Computed properties of Ti5Cu2Ni (I4/mmm)

This crystal was built from Ti5Rh3 (Im-3m; itself a constructed crystal) by replacing Rh by Ni, then replacing 66.7% of the Ni by Cu in an ordered pattern.

How was it computed?
The geometry is from r2SCAN (our DFT code, 500 eV cutoff) under symmetry constraints. Values from the hybrid HSE06 (our DFT code) and PBEsol (our DFT code) follow a separate relaxation.

Computing times, on virtual CPUs of a shared AMD EPYC server
Method | k-points | One run
r2SCAN (our DFT code) | 9×9×9 | 72 s on 1 CPU
PBEsol (our DFT code) | 9×9×9 | 36 s on 1 CPU
mBEEF (VASP) | 9×9×9 | not given
r2SCAN+rVV10 (our DFT code) | 9×9×9 | 40 s on 1 CPU
HSE06 (our DFT code) | 7×7×7 | 43 s on 6 CPUs
One run is the wall time to compute the 8-atom cell from scratch, at fixed geometry with those k-points, plus any analysis of its bands, orbitals and charges, which differs between methods.

The properties listed below are for a state with no moment on Ni. HSE06 tends to make a metal's bands too wide and its moments too large, so a GGA is often nearer to measurement. The density of states is a broadened average over interpolated bands, and can be 20% or more from the value at the Fermi level itself. A review of the runs doubts the density of states, as the average over energy may be far from the value at the Fermi level itself, and can even change the other way.

Where are the atoms?
{"space_group": "I4/mmm (No. 139)", "abc_angstrom": [6.186, 6.186, 6.073], "angles": [90, 90, 90], "sites": [["Ti", "2a", 0, 0, 0], ["Ti", "8f", 0.25, 0.25, 0.25], ["Cu", "4c", 0, 0.5, 0], ["Ni", "2b", 0, 0, 0.5]]}

What does the calculation predict?
Property | Method and value
Formation energy (eV/atom) | r2SCAN gives −0.039, HSE06 gives 0.067, PBEsol gives −0.075
Volume per atom (Å³) | r2SCAN gives 14.52, HSE06 gives 14.66, PBEsol gives 14.18
Bulk modulus (GPa) | r2SCAN gives 138, PBEsol gives 142
Density of states within 0.4 eV of E_F (states/eV per atom) | r2SCAN gives 1.48, HSE06 gives 1.12, PBEsol gives 1.50
Shear modulus (GPa) | r2SCAN gives 22, PBEsol gives 27
Debye temperature from elasticity (K) | r2SCAN gives 263, PBEsol gives 290

It has no band gap in r2SCAN, and the states at the Fermi level are mainly Ti d. It has none in HSE06 either.

What is known of its stability?
At 0 K, PBEsol finds it unstable, with imaginary vibration at the zone centre (down to 61i cm⁻¹).